Relaxed structures: Fm-3m Al(111) on P6/mmm FeSn(0001)

13 cells of Al(111) on 4 of FeSn(0001), with [13-4] along [11-20]; the film is strained by +4.3% and +4.3% in the plane and −3.2% along its normal. The learned potential PET-MAD placed the film on the substrate, for up to three pairs of terminations. DFT then relaxed up to 6 Å on each side of the interface, with the rest of the substrate held and the rest of the film rigid, and the same atoms of each slab alone.

The interface (Al78Fe36Sn36), relaxed in r2SCAN+rVV10:
150
Lattice="10.5802 0 0 -5.2901 9.1627 0 0 0 38.4" pbc="T T F"
Sn 2.645 1.527 6.887
Sn 7.935 1.527 6.887
Sn 0 3.054 6.887
Sn 5.29 3.054 6.887
Sn 0 6.109 6.887
Sn 5.29 6.109 6.887
Sn -2.645 7.636 6.887
Sn 2.645 7.636 6.887
Sn 0 0 9.127
Fe 2.645 0 9.127
Sn 5.29 0 9.127
Fe 7.935 0 9.127
Fe -1.323 2.291 9.127
Fe 1.323 2.291 9.127
Fe 3.968 2.291 9.127
Fe 6.613 2.291 9.127
Sn -2.645 4.581 9.127
Fe 0 4.581 9.127
Sn 2.645 4.581 9.127
Fe 5.29 4.581 9.127
Fe -3.968 6.872 9.127
Fe -1.322 6.872 9.127
Fe 1.323 6.872 9.127
Fe 3.968 6.872 9.127
Sn 2.645 1.527 11.367
Sn 7.935 1.527 11.367
Sn 0 3.054 11.367
Sn 5.29 3.054 11.367
Sn 0 6.109 11.367
Sn 5.29 6.109 11.367
Sn -2.645 7.636 11.367
Sn 2.645 7.636 11.367
Sn 0 0 13.607
Fe 2.645 0 13.607
Sn 5.29 0 13.607
Fe 7.935 0 13.607
Fe -1.323 2.291 13.607
Fe 1.323 2.291 13.607
Fe 3.968 2.291 13.607
Fe 6.613 2.291 13.607
Sn -2.645 4.581 13.607
Fe 0 4.581 13.607
Sn 2.645 4.581 13.607
Fe 5.29 4.581 13.607
Fe -3.968 6.872 13.607
Fe -1.322 6.872 13.607
Fe 1.323 6.872 13.607
Fe 3.968 6.872 13.607
Sn 7.899 1.495 15.848
Sn 5.239 3.071 15.85
Sn 5.28 6.158 15.85
Sn -2.606 7.674 15.849
Sn 2.643 1.53 15.888
Sn 0.014 3.007 15.85
Sn 0.048 6.096 15.85
Sn 2.648 7.635 15.883
Sn -2.643 4.584 17.179
Sn -0.006 0.011 17.712
Sn 2.655 4.587 17.714
Sn -0.006 9.158 17.713
Fe 9.136 2.306 18.137
Fe 6.547 2.398 18.126
Fe -0.06 4.48 18.128
Fe 5.366 4.691 18.144
Fe -1.266 6.764 18.144
Fe -3.847 6.882 18.127
Fe 7.89 0.017 18.214
Fe 1.3 2.27 18.235
Fe 3.959 2.328 18.227
Fe 1.334 6.833 18.219
Fe 3.998 6.91 18.226
Fe -2.613 9.157 18.225
Al -2.65 4.593 19.963
Al 7.618 1.713 20.234
Al 5.297 3.402 20.25
Al 0.012 5.745 20.242
Al 5.6 6.313 20.236
Al 1.303 0.548 20.297
Al 4.158 0.863 20.294
Al -0.306 2.894 20.253
Al 2.465 3.191 20.297
Al 2.847 6.029 20.29
Al -2.354 7.462 20.253
Al 1.138 8.274 20.29
Al 3.931 8.629 20.29
Al 5.905 0.627 22.485
Al 8.842 1.314 22.536
Al 1.036 2.08 22.547
Al 3.905 2.665 22.545
Al 6.79 3.385 22.497
Al -1.035 4.217 22.499
Al 1.789 4.84 22.485
Al 4.622 5.447 22.537
Al -3.137 6.186 22.502
Al -0.283 7.033 22.536
Al 5.497 8.329 22.487
Al -2.324 9.047 22.549
Al 2.629 7.647 22.567
Al 7.507 0.145 24.748
Al -0.225 0.85 24.748
Al 2.624 1.554 24.748
Al 5.472 2.259 24.748
Al 8.32 2.964 24.748
Al 0.589 3.669 24.748
Al 3.437 4.374 24.748
Al 6.286 5.078 24.748
Al -1.446 5.783 24.748
Al 1.403 6.488 24.748
Al 4.251 7.193 24.748
Al -3.48 7.898 24.748
Al -0.632 8.602 24.748
Al 1.403 0.38 26.972
Al 4.251 1.084 26.972
Al 7.1 1.789 26.972
Al -0.632 2.494 26.972
Al 2.217 3.199 26.972
Al 5.065 3.904 26.972
Al 7.914 4.608 26.972
Al 0.182 5.313 26.972
Al 3.031 6.018 26.972
Al 5.879 6.723 26.972
Al -1.853 7.428 26.972
Al 0.996 8.133 26.972
Al 3.844 8.837 26.972
Al 5.881 0.612 29.187
Al 8.73 1.317 29.187
Al 0.998 2.021 29.187
Al 3.847 2.726 29.187
Al 6.695 3.431 29.187
Al -1.036 4.136 29.187
Al 1.812 4.841 29.187
Al 4.661 5.545 29.187
Al -3.071 6.25 29.187
Al -0.222 6.955 29.187
Al 2.626 7.66 29.187
Al 5.475 8.365 29.187
Al -2.257 9.07 29.187
Al 7.507 0.136 31.444
Al -0.225 0.841 31.444
Al 2.624 1.546 31.444
Al 5.472 2.251 31.444
Al 8.321 2.956 31.444
Al 0.589 3.66 31.444
Al 3.438 4.365 31.444
Al 6.286 5.07 31.444
Al -1.445 5.775 31.444
Al 1.403 6.48 31.444
Al 4.252 7.185 31.444
Al -3.48 7.889 31.444
Al -0.632 8.594 31.444

The strained slab of Fm-3m Al(111) alone (Al78), relaxed in r2SCAN+rVV10:
78
Lattice="10.5802 0 0 -5.2901 9.1627 0 0 0 25.6" pbc="T T F"
Al 1.425 0.365 7.186
Al 4.276 1.065 7.186
Al 7.124 1.775 7.184
Al -0.605 2.482 7.186
Al 2.242 3.183 7.187
Al 5.083 3.888 7.187
Al -2.647 4.594 7.186
Al 0.204 5.296 7.185
Al 3.05 6.004 7.187
Al 5.898 6.708 7.186
Al -1.832 7.411 7.185
Al 1.02 8.116 7.185
Al 3.869 8.827 7.185
Al 5.907 0.599 9.481
Al 8.757 1.303 9.481
Al 1.024 2.008 9.482
Al 3.872 2.713 9.482
Al 6.721 3.418 9.481
Al -1.01 4.122 9.482
Al 1.839 4.827 9.483
Al 4.688 5.533 9.482
Al -3.044 6.238 9.482
Al -0.195 6.941 9.481
Al 2.653 7.647 9.481
Al 5.501 8.352 9.482
Al -2.232 9.057 9.482
Al 7.522 0.143 11.706
Al -0.21 0.847 11.706
Al 2.639 1.552 11.706
Al 5.487 2.257 11.706
Al 8.336 2.962 11.706
Al 0.604 3.667 11.706
Al 3.453 4.372 11.706
Al 6.301 5.076 11.706
Al -1.43 5.781 11.706
Al 1.418 6.486 11.706
Al 4.267 7.191 11.706
Al -3.465 7.896 11.706
Al -0.617 8.6 11.706
Al 1.418 0.377 13.929
Al 4.267 1.082 13.929
Al 7.115 1.787 13.929
Al -0.617 2.492 13.929
Al 2.232 3.197 13.929
Al 5.081 3.902 13.929
Al -2.651 4.606 13.929
Al 0.197 5.311 13.929
Al 3.046 6.016 13.929
Al 5.894 6.721 13.929
Al -1.837 7.426 13.929
Al 1.011 8.13 13.929
Al 3.86 8.835 13.929
Al 5.897 0.61 16.144
Al 8.745 1.315 16.144
Al 1.014 2.019 16.144
Al 3.862 2.724 16.144
Al 6.711 3.429 16.144
Al -1.021 4.134 16.144
Al 1.828 4.839 16.144
Al 4.676 5.543 16.144
Al -3.056 6.248 16.144
Al -0.207 6.953 16.144
Al 2.641 7.658 16.144
Al 5.49 8.363 16.144
Al -2.242 9.068 16.144
Al 7.522 0.134 18.402
Al -0.209 0.839 18.402
Al 2.639 1.544 18.402
Al 5.488 2.249 18.402
Al 8.336 2.954 18.402
Al 0.605 3.658 18.402
Al 3.453 4.363 18.402
Al 6.302 5.068 18.402
Al -1.43 5.773 18.402
Al 1.419 6.478 18.402
Al 4.267 7.183 18.402
Al -3.465 7.887 18.402
Al -0.616 8.592 18.402
